Relaxed structures from a DFT study of Sc on Zn's site at the intrinsic stacking fault on (111) in ZnSe (F-43m)

They can include metastable forms and reference structures, such as a clean host or a free molecule. Learned potentials proposed many of the starting structures, and made any amorphous part.

A guest at one site (ScSe96Zn95, charge +1), relaxed in r2SCAN:
192
Lattice="12.0207 -6.9402 0 0 13.8803 0 0 0 26.1967" pbc="T T T"
Zn 6.015 -3.472 -0.001
Zn 10.003 -3.397 0.008
Zn 4.077 -0.023 0.008
Zn 8.014 0.001 -0.002
Zn 9.961 3.422 0.008
Zn 2.018 3.544 0.008
Zn 6.006 3.468 -0.001
Zn 0 6.946 -0.001
Zn 4.007 6.941 -0.002
Zn 7.944 6.917 0.008
Zn 2.059 10.362 0.008
Se 6.009 -3.468 2.445
Se 10.011 -3.464 2.449
Se 4.015 0.003 2.449
Se 8.014 0.001 2.445
Se 2.01 3.475 2.449
Se 6.012 3.472 2.445
Se 10.016 3.463 2.449
Se 0 6.939 2.445
Se 4.007 6.941 2.445
Se 8.006 6.944 2.449
Se 2.005 10.403 2.449
Se 0 0.001 2.552
Zn 8.005 -4.621 3.28
Zn 2.061 -1.189 3.312
Zn 6.02 -1.16 3.279
Zn 10.015 -1.145 3.279
Zn 4.016 2.319 3.279
Zn 8.006 2.307 3.279
Zn 0 2.382 3.313
Zn 2.005 5.794 3.279
Zn 6 5.781 3.279
Zn 9.959 5.751 3.313
Zn 0 9.244 3.279
Zn 4.015 9.247 3.279
Se 8.012 -4.625 5.72
Se 2.009 -1.16 5.739
Se 6.011 -1.156 5.721
Se 10.017 -1.155 5.721
Se 0 2.321 5.74
Se 4.009 2.315 5.72
Se 8.013 2.313 5.721
Se 2.004 5.785 5.721
Se 6.009 5.784 5.721
Se 10.011 5.781 5.74
Se 0 9.252 5.72
Se 4.008 9.253 5.721
Zn 10.01 -5.779 6.549
Zn 8.015 -2.311 6.545
Zn 2.011 1.161 6.549
Zn 6.011 1.156 6.545
Zn 10.016 1.157 6.545
Zn 4.006 4.629 6.545
Zn 2.005 8.097 6.545
Zn 6.009 8.096 6.546
Zn 0 11.559 6.549
Zn 4.018 -2.319 6.554
Zn 0 4.64 6.554
Zn 8.003 4.621 6.554
Se 10.017 -5.783 8.992
Se 4.009 -2.314 8.995
Se 8.014 -2.313 8.99
Se 2.004 1.158 8.992
Se 6.01 1.157 8.99
Se 10.017 1.157 8.99
Se 0 4.63 8.995
Se 4.007 4.627 8.99
Se 8.012 4.626 8.995
Se 2.003 8.098 8.99
Se 6.01 8.097 8.99
Se 0 11.567 8.992
Zn 6.013 -3.471 9.816
Zn 10.016 -3.468 9.815
Zn 0 0 9.814
Zn 4.008 0.001 9.815
Zn 8.014 0.001 9.814
Zn 2.004 3.472 9.815
Zn 6.008 3.469 9.816
Zn 10.017 3.469 9.815
Zn 0 6.944 9.816
Zn 4.007 6.941 9.813
Zn 8.012 6.941 9.815
Zn 2.004 10.41 9.815
Se 6.011 -3.47 12.269
Se 10.017 -3.47 12.269
Se 0 0.001 12.268
Se 4.007 0.001 12.269
Se 8.014 0.001 12.268
Se 2.003 3.471 12.269
Se 6.009 3.47 12.269
Se 10.017 3.47 12.269
Se 0 6.942 12.269
Se 4.007 6.941 12.268
Se 8.014 6.941 12.269
Se 2.003 10.411 12.269
Zn 10.017 -5.783 13.089
Zn 4.007 -2.313 13.088
Zn 8.014 -2.312 13.089
Zn 2.003 1.157 13.089
Zn 6.01 1.157 13.089
Zn 10.016 1.157 13.089
Zn 0 4.627 13.088
Zn 4.006 4.628 13.089
Zn 8.013 4.627 13.088
Zn 2.004 8.097 13.089
Zn 6.01 8.097 13.089
Zn 0 11.568 13.089
Se 10.017 -5.783 15.548
Se 4.006 -2.312 15.546
Se 8.013 -2.312 15.548
Se 2.003 1.157 15.548
Se 6.011 1.157 15.548
Se 10.017 1.157 15.548
Se 0 4.626 15.546
Se 4.007 4.628 15.548
Se 8.014 4.628 15.546
Se 2.004 8.097 15.548
Se 6.01 8.098 15.548
Se 0 11.568 15.548
Zn 6.009 -3.469 16.355
Zn 10.017 -3.469 16.356
Zn 0 0.001 16.357
Zn 4.007 0.001 16.356
Zn 8.014 0.001 16.359
Zn 2.004 3.471 16.356
Zn 6.011 3.471 16.355
Zn 10.017 3.47 16.356
Zn 0 6.939 16.355
Zn 4.007 6.941 16.359
Zn 8.013 6.941 16.356
Zn 2.004 10.41 16.356
Se 6.006 -3.467 18.813
Se 10.016 -3.468 18.815
Se 0 0.001 18.817
Se 4.008 0.002 18.815
Se 8.014 0.001 18.817
Se 2.005 3.472 18.815
Se 6.015 3.473 18.813
Se 10.017 3.469 18.815
Se 0 6.936 18.813
Se 4.007 6.941 18.817
Se 8.012 6.942 18.815
Se 2.003 10.409 18.815
Zn 8.008 -4.623 19.61
Zn 2.006 -1.157 19.611
Zn 6.011 -1.155 19.623
Zn 10.016 -1.156 19.623
Zn 0 2.317 19.611
Zn 4.012 2.317 19.61
Zn 8.014 2.313 19.622
Zn 2.004 5.785 19.623
Zn 6.01 5.785 19.623
Zn 10.015 5.783 19.611
Zn 0 9.248 19.61
Zn 4.007 9.253 19.623
Se 7.999 -4.617 22.074
Se 2.01 -1.16 22.081
Se 6.011 -1.155 22.086
Se 10.017 -1.156 22.086
Se 0 2.321 22.081
Se 4.022 2.323 22.074
Se 8.014 2.314 22.085
Se 2.004 5.784 22.086
Se 6.01 5.785 22.086
Se 10.011 5.781 22.081
Se 0 9.237 22.074
Se 4.007 9.254 22.085
Zn 10.002 -5.774 22.825
Zn 2.019 1.166 22.826
Zn 0 11.55 22.826
Zn 4.017 -2.318 22.896
Zn 8.015 -2.306 22.896
Zn 6.015 1.154 22.896
Zn 10.012 1.155 22.896
Zn 0 4.639 22.895
Zn 4.006 4.634 22.896
Zn 8.004 4.622 22.895
Zn 2.009 8.096 22.896
Zn 6.006 8.094 22.896
Se 9.929 -5.732 25.326
Se 2.092 1.208 25.326
Se 0 11.466 25.326
Se 4.012 -2.316 25.359
Se 8.001 -2.302 25.357
Se 10.016 1.141 25.357
Se 6.026 1.164 25.357
Se 0 4.633 25.359
Se 4.021 4.637 25.357
Se 8.009 4.625 25.359
Se 2.006 8.081 25.357
Se 5.995 8.104 25.357
Sc 0 0.001 26.187
